Relaxed point defects in TiSi2O6 (C2/c)

Each is one defect in a periodic cell, named by the atoms that it adds and removes. Nearby atoms may have rearranged, and its site needn't be the most stable one. Unless it was free, the lattice is the bulk crystal's, which may come from another functional.

Al in place of one Si atom (AlO48Si15Ti8, charge +1), loosely relaxed in r2SCAN:
72
Lattice="-9.6145 0 -0.0098 -1.8157 8.7293 4.9923 1.8157 8.7293 -4.9923" pbc="T T T"
O -4.467 8.793 -4.762
O -6.931 8.052 -4.329
Si -1.521 7.944 -3.698
Si -5.398 8.009 -3.706
Ti 1.299 9.526 -3.725
O -0.209 10.653 -3.616
O -4.806 6.501 -3.525
O 0.002 8.016 -3.09
O -2.488 8.755 -2.699
O -0.52 4.262 -2.306
O -5.389 8.741 -2.278
O -0.464 12.948 -2.322
O -2.989 13.633 -1.924
O -7.879 9.369 -1.805
O -2.965 4.904 -1.692
Si -7.159 5.196 -1.406
O -7.659 6.743 -1.414
O -2.997 10.987 -1.441
Si -2.439 9.467 -1.258
Si -1.457 13.742 -1.304
Ti -4.382 3.375 -1.248
Si -1.408 5.026 -1.213
Ti -9.139 7.785 -1.203
Si -6.336 9.541 -1.246
Ti -4.369 12.182 -1.171
Si -7.014 13.93 -1.21
O -0.895 15.253 -1.16
O -5.822 2.289 -1.074
O -5.792 11.064 -1.106
O -0.846 6.5 -0.924
O -5.667 4.996 -0.704
O -0.904 9.322 -0.661
O -8.191 4.358 -0.557
O -5.54 13.836 -0.559
O -7.983 12.95 -0.381
O -3.399 8.706 -0.209
O -6.267 8.944 0.242
O -1.447 13.068 0.158
O -1.216 4.168 0.276
O -3.922 3.754 0.649
Al -9.032 3.732 0.716
O -8.72 8.162 0.696
O -3.942 12.444 0.703
O -3.809 6.46 1.049
O -8.933 2.075 1.068
O -8.724 10.918 1.106
Si -8.073 12.398 1.148
Ti -5.263 5.399 1.186
Si -3.327 8.004 1.229
Si -2.389 12.315 1.232
Si -2.451 3.457 1.265
Si -7.173 8.112 1.271
Ti -0.455 9.674 1.252
O -3.816 15.129 1.258
O -6.572 6.614 1.364
O -1.895 10.788 1.384
Ti -5.242 14.032 1.381
O -1.794 8.112 1.827
O -6.556 12.46 1.821
O -7.016 4.098 2.043
O -8.945 13.396 2.062
O -8.406 4.6 2.203
O -4.321 8.708 2.281
O -7.161 8.745 2.745
O -9.676 9.339 3.167
O -9.539 6.597 3.501
O -4.833 10.883 3.649
Ti -1.385 7.771 3.726
Si -4.287 9.356 3.752
Si -8.154 9.486 3.777
O -2.737 9.226 4.311
O -5.199 8.523 4.791

Al in place of one Si atom (AlO48Si15Ti8, charge +3, atomic moments summing to 1.7 μB), loosely relaxed in r2SCAN:
72
Lattice="-9.6145 0 -0.0098 -1.8157 8.7293 4.9923 1.8157 8.7293 -4.9923" pbc="T T T"
O -4.434 8.729 -4.753
O -6.945 8.185 -4.271
Si -5.405 7.984 -3.691
Si -1.624 7.993 -3.727
Ti 1.143 9.33 -3.67
O 0.018 10.795 -3.58
O -4.927 6.455 -3.504
O -0.05 8.037 -3.12
O -2.46 8.879 -2.687
O -5.319 8.742 -2.279
O -0.54 13.023 -2.29
O -0.501 4.362 -2.249
O -3.081 13.674 -1.959
O -7.784 9.437 -1.893
O -3.018 4.958 -1.719
Si -7.137 5.216 -1.367
O -7.691 6.753 -1.436
O -2.894 11.088 -1.355
Ti -4.358 3.368 -1.262
Si -1.532 13.833 -1.291
Si -1.487 5.123 -1.247
Si -6.253 9.566 -1.25
Si -2.374 9.551 -1.227
O -5.681 11.096 -1.244
Si -7.152 13.856 -1.194
O -0.969 15.347 -1.176
O -5.745 2.217 -1.055
Ti -9.149 7.796 -1.112
Ti -4.276 12.234 -1.011
O -0.904 6.589 -0.932
O -5.607 5.024 -0.738
O -0.834 9.359 -0.645
O -5.619 13.761 -0.556
O -8.081 4.414 -0.381
O -8.1 12.945 -0.271
O -3.349 8.809 -0.184
O -6.243 8.959 0.229
O -1.533 13.196 0.182
O -1.305 4.314 0.266
O -3.913 3.754 0.656
O -8.678 8.116 0.708
O -8.745 2.247 0.832
Al -9.212 4.17 0.781
O -3.932 12.422 0.803
O -7.506 2.151 0.977
O -3.674 6.52 0.992
Ti -5.088 5.468 1.086
Si -3.256 8.083 1.235
O -8.632 10.839 1.172
Si -8.102 12.365 1.218
O -3.928 15.196 1.233
Si -2.448 3.531 1.307
O -6.515 6.549 1.295
Si -7.11 8.062 1.254
Ti -10.032 9.697 1.293
Si -2.339 12.379 1.305
O -1.794 10.875 1.447
Ti -5.338 14.046 1.358
O -1.733 8.159 1.843
O -6.565 12.462 1.846
O -9.021 13.289 2.162
O -8.851 4.539 2.333
O -4.273 8.729 2.294
O -7.105 8.654 2.742
O -9.624 9.328 3.204
O -4.756 10.953 3.628
O -9.574 6.635 3.719
Ti -1.362 7.784 3.74
Si -4.26 9.416 3.744
Si -8.079 9.415 3.763
O -2.723 9.287 4.368
O -5.206 8.63 4.793

Al in place of one Si atom (AlO48Si15Ti8, charge +2, atomic moments summing to 0.9 μB), loosely relaxed in r2SCAN:
72
Lattice="-9.6145 0 -0.0098 -1.8157 8.7293 4.9923 1.8157 8.7293 -4.9923" pbc="T T T"
O -4.401 8.717 -4.724
O -6.931 8.192 -4.257
O -5.809 10.828 -3.764
Si -5.391 8.002 -3.669
Si -1.585 7.995 -3.7
Ti 1.193 9.418 -3.669
O -0.079 10.769 -3.569
O -4.899 6.453 -3.535
O -0.028 8.056 -3.096
O -2.463 8.843 -2.657
O -0.507 4.373 -2.293
O -0.53 13.046 -2.328
O -5.322 8.599 -2.177
O -3.072 13.68 -1.993
O -7.784 9.421 -1.859
O -3.008 4.958 -1.732
Si -7.151 5.21 -1.396
O -7.684 6.755 -1.432
O -2.875 11.097 -1.395
Ti -4.363 3.368 -1.28
Si -1.527 13.835 -1.321
Si -1.471 5.107 -1.247
Si -6.246 9.523 -1.235
Si -2.364 9.56 -1.221
O -5.653 11.049 -1.22
Si -7.13 13.883 -1.237
O -0.972 15.349 -1.178
O -5.732 2.216 -1.063
Ti -9.143 7.795 -1.137
Ti -4.284 12.222 -1.046
O -0.891 6.575 -0.923
O -5.625 5.019 -0.754
O -0.832 9.368 -0.633
O -5.603 13.765 -0.586
O -8.124 4.387 -0.477
O -8.056 12.923 -0.328
O -3.351 8.866 -0.153
O -1.522 13.183 0.146
O -1.29 4.264 0.236
O -6.261 8.991 0.278
O -3.923 3.774 0.636
O -8.686 8.132 0.712
Al -9.148 4.034 0.766
O -3.928 12.415 0.765
O -8.949 2.241 0.934
O -3.682 6.543 0.959
Ti -5.093 5.482 1.061
Si -3.259 8.099 1.247
O -8.648 10.869 1.173
Si -8.084 12.384 1.18
O -3.895 15.194 1.226
Si -2.451 3.536 1.273
O -6.511 6.565 1.291
Si -7.129 8.072 1.277
Ti -10.021 9.694 1.305
Si -2.341 12.377 1.272
Ti -5.318 14.055 1.338
O -1.797 10.874 1.433
O -6.554 12.459 1.822
O -1.74 8.168 1.857
O -8.986 13.348 2.099
O -8.814 4.671 2.263
O -4.289 8.717 2.314
O -7.13 8.635 2.774
O -9.627 9.336 3.222
O -4.753 10.95 3.629
O -9.579 6.651 3.756
Ti -10.98 7.797 3.76
Si -8.087 9.416 3.81
Si -4.264 9.411 3.763
O -2.73 9.28 4.372
O -5.207 8.638 4.819

Al in place of one Si atom (AlO96Si31Ti16, charge -1), relaxed in r2SCAN:
144
Lattice="11.4302 0 -4.9825 7.7988 -8.7293 5.0021 -7.7988 -8.7293 -5.0021" pbc="T T T"
O 4.501 -9.385 -9.323
Ti 3.182 -7.792 -8.753
O 1.833 -9.369 -8.157
O -0.646 -8.662 -7.722
O 6.071 -8.793 -7.275
O 8.431 -12.477 -6.828
O 3.582 -8.123 -6.811
O 8.423 -3.71 -6.811
O 3.676 -10.828 -6.385
O 8.483 -6.452 -6.389
Ti 7.096 -14.019 -6.252
Si 4.232 -12.343 -6.28
Ti 2.27 -9.658 -6.255
Si -0.602 -7.979 -6.267
Si 5.125 -7.973 -6.252
Si 9.016 -7.969 -6.252
Ti 7.072 -5.265 -6.305
O 5.678 -6.457 -6.152
O 0.873 -10.84 -6.095
O 5.767 -12.46 -5.687
O 0.933 -8.11 -5.678
O 5.739 -3.737 -5.661
O 3.292 -13.181 -5.277
O -1.551 -8.766 -5.224
O 8.072 -8.771 -5.215
O 3.248 -4.382 -5.204
O 10.002 -13.065 -4.795
O -4.447 -8.648 -4.787
O 5.181 -8.628 -4.78
O 10.004 -4.299 -4.785
O 7.513 -13.684 -4.341
O 2.699 -9.323 -4.33
O 12.314 -9.314 -4.324
O 7.502 -4.952 -4.339
O 12.35 -15.452 -3.904
O -2.035 -10.965 -3.904
O 7.588 -10.969 -3.896
O 2.761 -6.599 -3.904
O 12.379 -6.598 -3.891
O 7.563 -2.247 -3.89
Si 3.319 -13.792 -3.793
Al 12.886 -13.799 -3.808
Ti 6.186 -12.142 -3.761
Si -5.393 -9.455 -3.756
Si -1.504 -9.441 -3.766
Si 4.239 -9.437 -3.751
Si 8.12 -9.446 -3.757
Ti 1.366 -7.777 -3.764
Ti 10.977 -7.774 -3.751
Si -0.573 -5.08 -3.764
Si 3.299 -5.077 -3.764
Si 9.033 -5.08 -3.76
Si 12.931 -5.081 -3.766
Ti 6.169 -3.423 -3.769
Si 8.106 -0.729 -3.751
Si 9.051 -13.838 -3.745
O 9.539 -15.368 -3.607
O -4.823 -10.968 -3.623
O 4.797 -10.954 -3.626
O -0.033 -6.603 -3.63
O 9.578 -6.603 -3.615
O 4.779 -2.228 -3.602
O 4.855 -13.692 -3.196
O 0.032 -9.319 -3.18
O 9.657 -9.322 -3.17
O 4.838 -4.963 -3.18
O 2.409 -12.896 -2.821
O 11.907 -12.954 -2.696
O -2.453 -8.655 -2.725
O 7.169 -8.662 -2.716
O 2.355 -4.292 -2.722
O 11.992 -4.265 -2.744
O -0.532 -13.139 -2.324
O 9.075 -13.146 -2.294
O 4.273 -8.771 -2.287
O 13.886 -8.767 -2.276
O -0.532 -4.418 -2.301
O 9.086 -4.41 -2.298
O 6.602 -12.465 -1.843
O 1.786 -8.082 -1.843
O 11.402 -8.088 -1.827
O 6.598 -3.753 -1.837
O 6.656 -15.189 -1.404
O 1.9 -10.766 -1.42
O 6.656 -6.474 -1.396
O 16.27 -6.485 -1.393
O 1.873 -2.089 -1.41
Ti 5.258 -14.001 -1.263
Si -1.454 -12.366 -1.257
Si 2.406 -12.316 -1.317
Si 8.14 -12.347 -1.256
Si 11.995 -12.334 -1.258
O 11.483 -10.785 -1.322
Ti 0.472 -9.652 -1.26
Si 3.322 -7.972 -1.257
Si 7.2 -7.993 -1.254
Si 16.817 -8.007 -1.256
Ti 5.269 -5.284 -1.267
Si -1.474 -3.622 -1.26
Si 2.406 -3.609 -1.271
Si 8.136 -3.629 -1.256
Si 3.319 -16.702 -1.244
Ti 10.077 -9.642 -1.24
Si 12.939 -7.973 -1.24
O 3.864 -15.182 -1.116
O -0.911 -10.846 -1.114
O 8.682 -10.827 -1.119
O 3.863 -6.451 -1.128
O 13.482 -6.451 -1.111
O -0.922 -2.107 -1.123
O 3.949 -12.453 -0.708
O -0.876 -8.103 -0.685
O 8.738 -8.102 -0.667
O 3.943 -3.734 -0.684
O 1.432 -13.133 -0.388
O 6.254 -8.79 -0.222
O 15.868 -8.792 -0.212
O 1.459 -4.411 -0.242
O 8.179 -13.02 0.204
O 3.362 -8.626 0.209
O 12.975 -8.637 0.224
O 8.181 -4.323 0.194
O 5.694 -13.694 0.648
O 10.491 -9.301 0.685
O 5.687 -4.963 0.65
O 5.772 -10.994 1.103
O 10.538 -6.575 1.128
Ti 4.332 -12.165 1.237
Si 6.295 -9.475 1.236
Si 2.422 -9.433 1.243
Si 7.223 -5.096 1.233
Ti 4.369 -3.415 1.24
Si 12.032 -9.441 1.261
Ti 9.158 -7.775 1.258
O 2.972 -10.947 1.367
O 7.742 -6.621 1.381
O 3.114 -13.647 1.832
O 7.833 -9.327 1.821
O 3.037 -4.963 1.807
O 5.337 -8.681 2.268
O 12.069 -8.764 2.72
O 9.583 -8.097 3.171
Ti 8.257 -9.651 3.745
O 6.923 -8.126 4.299
